Relaxed structures from a DFT study of N on O's site in amorphous In-Ga-Zn oxide (In:Ga:Zn = 3:2:1)

They can include metastable forms and reference structures, such as a clean host or a free molecule. Learned potentials proposed many of the starting structures, and made any amorphous part.

A periodic cell (Ga24In36NO101Zn12, charge -1), relaxed in r2SCAN:
174
Lattice="13.0773 0 0 0 13.0773 0 0 0 13.0773" pbc="T T T"
In 1.563 0.599 0.016
O 7.306 1.125 0.032
In 1.063 3.923 0.304
O 5.313 6.735 0.493
In 10.557 9.376 0.575
O 0.888 10.44 0.582
Ga 11.815 1.3 0.698
In 8.935 5.155 0.935
In 8.729 12.782 0.851
O 12.56 8.211 0.963
O 2.921 4.829 1.054
O 3.194 8.945 1.081
O 2.776 12.38 1.243
O 1.918 2.203 1.328
O 7.659 11.104 1.38
O 0.001 0.186 1.527
O 4.907 1.443 1.457
Zn 7.7 8.466 1.535
In 6.799 2.485 1.62
Ga 1.256 8.78 1.596
O 5.374 4.044 1.821
O 11.34 2.451 2.078
O 0.243 4.609 2.106
O 10.451 5.851 2.148
O 10.953 10.879 2.083
In 12.389 6.471 2.236
O 7.844 6.592 2.163
In 3.609 2.935 2.326
O 8.506 3.584 2.303
In 12.948 11.348 2.322
Zn 4.277 12.878 2.341
O 1.386 7.078 2.429
O 6.073 9.215 2.395
In 5.93 5.933 2.491
O 9.536 8.663 2.467
O 9.067 0.632 2.622
Ga 2.652 5.768 2.641
Ga 4.311 8.652 2.62
Zn 1.341 0.84 2.943
Ga 9.695 2.319 2.88
O 4.153 6.852 3.132
Ga 12.593 3.34 3.16
O 0.813 9.675 3.178
Ga 6.82 10.843 3.171
O 5.865 12.451 3.308
Ga 10.041 10.104 3.534
O 3.206 1.005 3.593
O 6.693 2.213 3.791
In 9.494 6.867 3.769
O 2.927 4.318 3.857
O 0.606 2.206 4.029
O 8.584 11.101 4.017
O 3.694 9.566 4.088
O 0.707 12.264 4.126
O 11.834 7.037 4.239
O 6.282 5.134 4.412
Zn 9.277 12.995 4.422
Ga 6.293 0.636 4.604
O 11.7 3.956 4.595
Zn 12.854 8.679 4.629
Zn 2.044 10.585 4.61
O 9.443 2.273 4.691
In 7.833 3.767 4.777
O 11.22 9.775 4.89
O 6.283 10.413 5.032
Zn 1.779 3.314 5.115
O 9.22 5.354 5.195
Ga 3.309 0.508 5.345
O 8.758 8.242 5.388
O 10.937 13.01 5.386
Ga 4.886 9.361 5.522
In 4.761 5.758 5.608
Ga 12.774 12.784 5.561
O 7.702 0.005 5.697
O 5.708 7.689 5.694
O 5.004 0.964 5.873
In 11.104 2.33 5.931
In 11.886 5.539 5.87
O 1.09 9.419 5.907
O 2.96 11.882 5.865
Zn 7.803 10.973 6.01
O 2.946 6.445 6.103
O 2.496 1.831 6.408
Ga 7.327 7.938 6.526
O 12.793 1.28 6.582
In 10.339 8.943 6.62
O 0.895 3.81 6.788
O 0.276 6.624 6.808
Zn 2.399 8.116 6.798
O 7.995 3.337 6.912
O 3.884 9.483 7.09
O 9.392 10.83 7.143
O 12.71 11.702 7.082
O 4.92 4.341 7.224
O 10.983 3.939 7.262
Zn 1.755 5.42 7.265
O 10.798 6.929 7.27
In 7.945 1.186 7.41
In 9.351 5.269 7.388
In 4.215 2.188 7.583
O 7.693 6.486 7.646
Ga 0.534 10.136 7.55
Ga 3.537 11.388 7.57
O 10.024 1.261 7.66
Ga 0.963 2.147 7.656
O 7.161 9.34 7.735
In 10.808 12.377 7.655
O 11.935 9.251 8.038
Zn 6.6 3.691 8.142
O 6.118 1.667 8.335
Ga 12.566 7.436 8.258
O 1.265 8.493 8.427
O 5.185 11.249 8.443
O 3.729 0.181 8.515
O 1.957 11.031 8.586
O 7.668 12.677 8.883
O 2.392 5.93 8.973
Ga 5.614 12.957 9.026
O 5.339 7.226 9.057
In 5.439 9.306 9.14
In 8.399 10.641 9.119
In 10.369 2.735 9.176
In 4.338 5.276 9.21
O 3.684 3.224 9.296
N 1.044 1.503 9.396
Ga 7.014 6.579 9.353
O 9.63 4.826 9.493
O 10.491 11.588 9.6
O 6.477 4.786 9.698
O 9.565 8.993 9.799
Zn 11.304 9.807 9.93
In 2.011 12.804 9.894
O 12.523 6.688 9.954
O 8.433 2.483 10.081
O 12.104 3.472 10.062
In 2.079 9.258 10.165
O 11.077 1.002 10.425
O 6.95 9.935 10.51
Ga 12.767 1.822 10.682
O 5.879 0.13 10.81
In 1.621 5.636 10.814
O 13.034 9.525 10.817
In 7.834 0.758 10.92
Ga 3.216 2.608 10.927
In 11.329 5.181 10.905
O 7.929 6.727 10.912
O 4.085 9.132 10.899
In 8.151 4.391 11.05
O 3.908 5.689 11.307
Ga 9 8.141 11.309
O 2.142 11.065 11.316
Ga 10.623 12.479 11.347
O 1.837 3.672 11.472
O 3.029 0.81 11.56
O 0.266 12.797 11.611
O 1.836 7.65 11.699
O 8.669 12.1 11.756
In 12.75 7.693 11.948
O 4.713 2.814 12.016
Ga 0.159 10.986 12.011
O 10.64 7.788 12.174
O 11.309 10.901 12.232
O 9.892 4.634 12.27
O 13.049 5.553 12.29
In 3.936 7.563 12.283
In 6.994 10.723 12.412
In 5.045 0.739 12.575
O 12.93 2.183 12.594
In 5.027 4.695 12.836
O 7.198 4.339 12.924
O 8.419 9.072 12.856
O 10.464 0.413 13.026
In 3.275 10.81 13.034
O 5.176 11.611 13

A periodic cell (Ga24In36NO101Zn12, charge -1), relaxed in HSE06:
174
Lattice="13.0773 0 0 0 13.0773 0 0 0 13.0773" pbc="T T T"
In 1.569 0.593 0.014
O 7.289 1.145 0.047
In 1.053 3.911 0.296
O 5.295 6.733 0.493
In 10.564 9.381 0.576
O 0.872 10.441 0.588
Ga 11.821 1.293 0.7
In 8.713 12.82 0.847
In 8.94 5.151 0.934
O 12.576 8.188 0.952
O 2.901 4.821 1.058
O 3.191 8.96 1.071
O 2.795 12.38 1.211
O 1.91 2.197 1.311
O 7.656 11.144 1.369
O 0.007 0.178 1.523
O 4.892 1.451 1.466
Zn 7.697 8.441 1.539
In 6.781 2.473 1.647
Ga 1.253 8.777 1.594
O 5.378 4.043 1.801
O 11.336 2.435 2.084
O 0.184 4.61 2.055
O 10.437 5.872 2.148
O 10.98 10.836 2.089
O 8.506 3.558 2.25
In 12.381 6.477 2.242
O 7.825 6.57 2.174
In 3.585 2.957 2.286
In 12.956 11.347 2.322
O 1.383 7.074 2.433
O 6.074 9.234 2.372
Zn 4.258 12.899 2.361
In 5.92 5.913 2.506
O 9.526 8.652 2.471
O 9.076 0.629 2.625
Ga 2.657 5.776 2.634
Ga 4.319 8.658 2.601
Ga 9.687 2.318 2.873
Zn 1.319 0.85 2.951
O 4.159 6.862 3.104
Ga 12.573 3.358 3.151
O 0.822 9.678 3.173
Ga 6.823 10.852 3.159
O 5.858 12.451 3.317
Ga 10.039 10.087 3.53
O 3.181 0.999 3.6
O 6.726 2.206 3.798
O 2.907 4.31 3.823
In 9.487 6.858 3.772
O 0.6 2.238 4.006
O 8.591 11.099 4
O 3.71 9.564 4.075
O 0.675 12.265 4.128
O 11.842 7.031 4.239
O 6.245 5.098 4.42
Zn 9.281 12.995 4.418
Ga 6.291 0.636 4.607
O 11.717 3.977 4.605
Zn 12.854 8.688 4.617
Zn 2.055 10.574 4.621
O 9.461 2.299 4.683
In 7.822 3.761 4.804
O 11.21 9.759 4.889
O 6.3 10.397 5.02
Zn 1.78 3.307 5.11
O 9.177 5.356 5.188
Ga 3.309 0.511 5.35
O 8.765 8.239 5.401
O 10.917 12.995 5.414
Ga 4.897 9.356 5.509
Ga 12.751 12.779 5.567
O 7.702 0.009 5.694
In 4.79 5.767 5.662
O 5.725 7.688 5.701
O 5 0.978 5.861
In 11.102 2.349 5.933
In 11.906 5.55 5.876
O 1.082 9.421 5.915
O 2.965 11.886 5.869
Zn 7.819 10.979 5.983
O 2.972 6.44 6.129
O 2.506 1.827 6.42
O 12.789 1.295 6.547
Ga 7.337 7.946 6.539
In 10.345 8.942 6.616
O 0.92 3.803 6.796
O 0.28 6.615 6.832
Zn 2.399 8.119 6.804
O 7.992 3.32 6.915
O 3.881 9.489 7.057
O 9.387 10.816 7.145
O 12.694 11.707 7.093
O 10.981 3.949 7.249
O 10.803 6.931 7.245
O 4.925 4.342 7.25
Zn 1.764 5.418 7.285
In 7.942 1.172 7.407
In 9.362 5.273 7.378
Ga 0.959 2.135 7.646
In 4.21 2.172 7.603
O 7.711 6.486 7.643
Ga 0.53 10.142 7.555
Ga 3.529 11.369 7.57
O 10.015 1.256 7.67
In 10.79 12.368 7.652
O 7.156 9.327 7.764
O 11.934 9.251 8.037
Zn 6.6 3.667 8.159
O 6.12 1.653 8.318
Ga 12.565 7.446 8.263
O 1.265 8.501 8.439
O 3.739 0.174 8.514
O 5.149 11.226 8.488
O 1.95 11.037 8.586
O 7.646 12.667 8.878
O 2.404 5.898 8.999
Ga 5.612 12.941 9.031
O 5.353 7.224 9.061
In 8.393 10.638 9.116
In 10.356 2.717 9.182
In 4.353 5.269 9.22
In 5.454 9.299 9.178
O 3.723 3.212 9.319
Ga 7.026 6.577 9.342
N 1.024 1.472 9.377
O 9.639 4.806 9.475
O 10.469 11.596 9.592
O 6.495 4.79 9.699
O 9.558 9.013 9.813
Zn 11.3 9.821 9.938
In 2.023 12.808 9.895
O 12.088 3.44 10.049
O 12.467 6.713 9.953
O 8.444 2.488 10.116
In 2.069 9.257 10.178
O 11.072 0.99 10.439
O 6.954 9.96 10.525
Ga 12.766 1.797 10.675
O 5.864 0.19 10.803
In 1.666 5.626 10.843
O 13.034 9.524 10.834
In 7.81 0.777 10.925
Ga 3.241 2.613 10.95
In 11.35 5.157 10.874
O 7.951 6.744 10.887
O 4.074 9.103 10.89
In 8.178 4.418 11.041
O 3.93 5.685 11.312
Ga 9.006 8.154 11.316
O 2.156 11.055 11.315
Ga 10.601 12.48 11.351
O 1.855 3.666 11.481
O 3.035 0.817 11.563
O 0.296 12.791 11.615
O 1.839 7.638 11.696
O 8.653 12.138 11.759
In 12.746 7.678 11.938
Ga 0.155 10.988 12.019
O 4.717 2.819 12.053
O 13.065 5.543 12.242
O 10.648 7.839 12.183
O 11.305 10.913 12.223
O 9.905 4.701 12.255
In 3.935 7.556 12.28
In 7.011 10.731 12.424
In 5.04 0.737 12.588
O 12.924 2.175 12.587
In 5.074 4.705 12.822
O 7.218 4.393 12.893
O 8.412 9.075 12.866
O 10.464 0.404 13.044
In 3.288 10.815 13.022
O 5.182 11.609 12.953
